Relaxed structures from a DFT study of atomic N adsorbed on Si-terminated PtSi(011) (axes b < a < c)

They can include metastable forms and reference structures, such as a clean host or a free molecule. Learned potentials proposed many of the starting structures, and made any amorphous part.

A slab (NPt48Si48), relaxed in rev-vdW-DF2 with the first 48 atoms held:
97
Lattice="13.2958 0 0 -5.9615 11.8844 0 0 0 22.5" pbc="T T F"
Si 6.135 1.099 6
Si 12.101 1.52 6
Si 1.321 4.07 6
Si 7.286 4.491 6
Si -3.494 7.041 6
Si 2.472 7.462 6
Si 4.988 10.012 6
Si -2.342 10.433 6
Pt 3.877 0.831 6.859
Pt 8.06 2.352 6.859
Pt -0.938 3.802 6.859
Pt 3.245 5.323 6.859
Pt 7.544 6.773 6.859
Pt -1.569 8.294 6.859
Pt 2.729 9.744 6.859
Pt 6.912 11.265 6.859
Pt 10.164 0.376 7.21
Pt 1.167 1.826 7.21
Pt 5.35 3.347 7.21
Pt 9.648 4.797 7.21
Pt 0.535 6.318 7.21
Pt 4.834 7.768 7.21
Pt -4.279 9.289 7.21
Pt 0.019 10.739 7.21
Si 7.906 0.108 8.069
Si 10.422 2.658 8.069
Si 3.091 3.079 8.069
Si 5.607 5.629 8.069
Si -1.723 6.051 8.069
Si 0.793 8.601 8.069
Si 6.758 9.022 8.069
Si -4.021 11.572 8.069
Si 4.608 0.151 9.099
Si 7.124 2.701 9.099
Si -0.206 3.122 9.099
Si 2.31 5.672 9.099
Si 8.275 6.093 9.099
Si -2.505 8.643 9.099
Si 3.461 9.065 9.099
Si 5.977 11.615 9.099
Pt 0.567 0.984 9.958
Pt 4.866 2.433 9.958
Pt 9.049 3.955 9.958
Pt 0.051 5.405 9.958
Pt 4.234 6.926 9.958
Pt 8.533 8.376 9.958
Pt -0.58 9.897 9.958
Pt 3.719 11.347 9.958
Pt 6.965 0.46 10.232
Pt -2.688 6.382 10.243
Pt 1.572 7.962 10.223
Pt 11.175 1.967 10.27
Pt 2.13 3.428 10.264
Pt 6.364 4.944 10.269
Pt 5.804 9.384 10.268
Pt -3.265 10.883 10.259
Si -0.743 7.652 11.017
Si 2.841 1.287 11.115
Si 8.934 1.64 11.119
Si 4.132 4.605 11.106
Si 6.513 7.246 11.132
Si 7.795 10.559 11.118
Si -1.973 4.249 11.167
Si 1.661 10.215 11.223
Si 3.26 7.166 12.25
Si -0.482 1.223 12.306
Si 5.516 1.696 12.279
Si 8.07 4.227 12.295
Si 0.721 4.481 12.266
Si 9.196 7.575 12.296
Si 4.301 10.509 12.335
Si -1.506 10.133 12.421
Pt 0.905 6.802 12.659
Pt -3.912 9.9 13.021
Pt 0.39 11.464 12.975
Pt 10.492 0.948 13.055
Pt 1.528 2.374 13.075
Pt 5.735 3.971 13.065
Pt 10.064 5.385 13.093
Pt -1.798 7.868 13.097
Pt 5.18 8.363 13.069
Pt 3.563 0.432 13.197
Pt 7.851 1.971 13.213
Pt 3.031 4.84 13.177
Pt 7.248 6.383 13.219
Pt 6.651 10.801 13.185
Pt -1.225 3.42 13.321
Pt 2.313 9.319 13.35
Si -0.952 5.817 14.145
Si 7.49 8.671 14.147
Si 2.538 11.63 14.123
Si 1.277 0.125 14.166
Si 3.824 2.705 14.17
Si 9.772 3.152 14.175
Si 4.943 6.113 14.158
Si 0.462 7.936 14.684
N -0.401 6.717 15.516

A slab (NPt48Si48), relaxed in rev-vdW-DF2 with the first 48 atoms held:
97
Lattice="13.2958 0 0 -5.9615 11.8844 0 0 0 22.5" pbc="T T F"
Si 6.135 1.099 6
Si 12.101 1.52 6
Si 1.321 4.07 6
Si 7.286 4.491 6
Si -3.494 7.041 6
Si 2.472 7.462 6
Si 4.988 10.012 6
Si -2.342 10.433 6
Pt 3.877 0.831 6.859
Pt 8.06 2.352 6.859
Pt -0.938 3.802 6.859
Pt 3.245 5.323 6.859
Pt 7.544 6.773 6.859
Pt -1.569 8.294 6.859
Pt 2.729 9.744 6.859
Pt 6.912 11.265 6.859
Pt 10.164 0.376 7.21
Pt 1.167 1.826 7.21
Pt 5.35 3.347 7.21
Pt 9.648 4.797 7.21
Pt 0.535 6.318 7.21
Pt 4.834 7.768 7.21
Pt -4.279 9.289 7.21
Pt 0.019 10.739 7.21
Si 7.906 0.108 8.069
Si 10.422 2.658 8.069
Si 3.091 3.079 8.069
Si 5.607 5.629 8.069
Si -1.723 6.051 8.069
Si 0.793 8.601 8.069
Si 6.758 9.022 8.069
Si -4.021 11.572 8.069
Si 4.608 0.151 9.099
Si 7.124 2.701 9.099
Si -0.206 3.122 9.099
Si 2.31 5.672 9.099
Si 8.275 6.093 9.099
Si -2.505 8.643 9.099
Si 3.461 9.065 9.099
Si 5.977 11.615 9.099
Pt 0.567 0.984 9.958
Pt 4.866 2.433 9.958
Pt 9.049 3.955 9.958
Pt 0.051 5.405 9.958
Pt 4.234 6.926 9.958
Pt 8.533 8.376 9.958
Pt -0.58 9.897 9.958
Pt 3.719 11.347 9.958
Pt 6.351 4.928 10.25
Pt 5.82 9.405 10.248
Pt -3.27 10.89 10.229
Pt 6.952 0.473 10.266
Pt 11.172 1.974 10.267
Pt 2.132 3.44 10.261
Pt -2.682 6.421 10.253
Pt 1.538 7.906 10.261
Si 2.844 1.297 11.121
Si 8.939 1.643 11.125
Si -1.975 4.284 11.115
Si 4.109 4.604 11.121
Si 6.572 7.243 11.076
Si -0.698 7.577 11.112
Si 1.697 10.213 11.114
Si 7.824 10.508 11.158
Si -0.454 1.213 12.303
Si 5.536 1.644 12.283
Si 8.036 4.186 12.287
Si 0.712 4.599 12.296
Si 3.174 7.149 12.279
Si -1.542 10.147 12.285
Si 4.379 10.579 12.262
Si 9.125 7.669 12.467
Pt 5.178 8.334 12.848
Pt 1.53 2.408 13.047
Pt 5.683 3.943 13.044
Pt 10.015 5.413 13.028
Pt 0.888 6.911 13.046
Pt -3.827 9.962 12.958
Pt 10.511 0.991 13.054
Pt 7.258 6.346 13.128
Pt 0.411 11.351 13.058
Pt 3.615 0.463 13.206
Pt 7.826 1.918 13.209
Pt -1.253 3.395 13.19
Pt 3.018 4.877 13.247
Pt -1.794 7.84 13.189
Pt 2.421 9.344 13.192
Pt 6.696 10.841 13.177
Si 1.323 0.079 14.092
Si 4.998 6.084 14.11
Si 3.814 2.713 14.162
Si 9.764 3.166 14.157
Si -1.03 5.687 14.162
Si 0.141 9.077 14.155
Si 2.678 11.633 14.152
Si 6.27 8.108 15.02
N 5.426 6.755 15.615

A slab (NPt48Si48), relaxed in rev-vdW-DF2 with the first 48 atoms held:
97
Lattice="13.2958 0 0 -5.9615 11.8844 0 0 0 22.5" pbc="T T F"
Si 6.135 1.099 6
Si 12.101 1.52 6
Si 1.321 4.07 6
Si 7.286 4.491 6
Si -3.494 7.041 6
Si 2.472 7.462 6
Si 4.988 10.012 6
Si -2.342 10.433 6
Pt 3.877 0.831 6.859
Pt 8.06 2.352 6.859
Pt -0.938 3.802 6.859
Pt 3.245 5.323 6.859
Pt 7.544 6.773 6.859
Pt -1.569 8.294 6.859
Pt 2.729 9.744 6.859
Pt 6.912 11.265 6.859
Pt 10.164 0.376 7.21
Pt 1.167 1.826 7.21
Pt 5.35 3.347 7.21
Pt 9.648 4.797 7.21
Pt 0.535 6.318 7.21
Pt 4.834 7.768 7.21
Pt -4.279 9.289 7.21
Pt 0.019 10.739 7.21
Si 7.906 0.108 8.069
Si 10.422 2.658 8.069
Si 3.091 3.079 8.069
Si 5.607 5.629 8.069
Si -1.723 6.051 8.069
Si 0.793 8.601 8.069
Si 6.758 9.022 8.069
Si -4.021 11.572 8.069
Si 4.608 0.151 9.099
Si 7.124 2.701 9.099
Si -0.206 3.122 9.099
Si 2.31 5.672 9.099
Si 8.275 6.093 9.099
Si -2.505 8.643 9.099
Si 3.461 9.065 9.099
Si 5.977 11.615 9.099
Pt 0.567 0.984 9.958
Pt 4.866 2.433 9.958
Pt 9.049 3.955 9.958
Pt 0.051 5.405 9.958
Pt 4.234 6.926 9.958
Pt 8.533 8.376 9.958
Pt -0.58 9.897 9.958
Pt 3.719 11.347 9.958
Pt 6.354 4.933 10.236
Pt 5.801 9.398 10.242
Pt 6.953 0.467 10.264
Pt 11.172 1.963 10.264
Pt 2.143 3.436 10.257
Pt -2.671 6.416 10.256
Pt 1.555 7.91 10.255
Pt -3.266 10.877 10.278
Si 2.849 1.296 11.128
Si 8.942 1.638 11.117
Si -1.971 4.265 11.113
Si 4.13 4.644 11.137
Si 6.483 7.239 11.104
Si -0.676 7.583 11.114
Si 1.703 10.202 11.111
Si 7.798 10.562 11.115
Si -0.437 1.219 12.272
Si 5.545 1.618 12.286
Si 8.029 4.17 12.289
Si 0.688 4.601 12.277
Si 9.216 7.585 12.273
Si -1.595 10.136 12.296
Si 4.396 10.552 12.284
Si 3.302 7.092 12.432
Pt 10.543 0.959 13.045
Pt 1.519 2.39 13.049
Pt 5.678 3.903 12.952
Pt 10.034 5.37 13.012
Pt 0.897 6.929 13.03
Pt 5.217 8.378 12.989
Pt 0.402 11.317 13.034
Pt 2.923 4.839 13.119
Pt 7.287 6.366 13.106
Pt -3.914 9.874 13.114
Pt 3.582 0.425 13.216
Pt 7.847 1.872 13.201
Pt -1.244 3.382 13.198
Pt -1.799 7.839 13.187
Pt 2.442 9.325 13.183
Pt 6.71 10.841 13.206
Si 3.811 2.785 14.057
Si 9.768 3.129 14.138
Si -1.006 5.684 14.142
Si 7.456 8.684 14.114
Si 1.289 0.179 14.159
Si 0.162 9.062 14.152
Si 2.674 11.601 14.156
Si 5.787 6.907 15.111
N 7.16 7.821 15.549
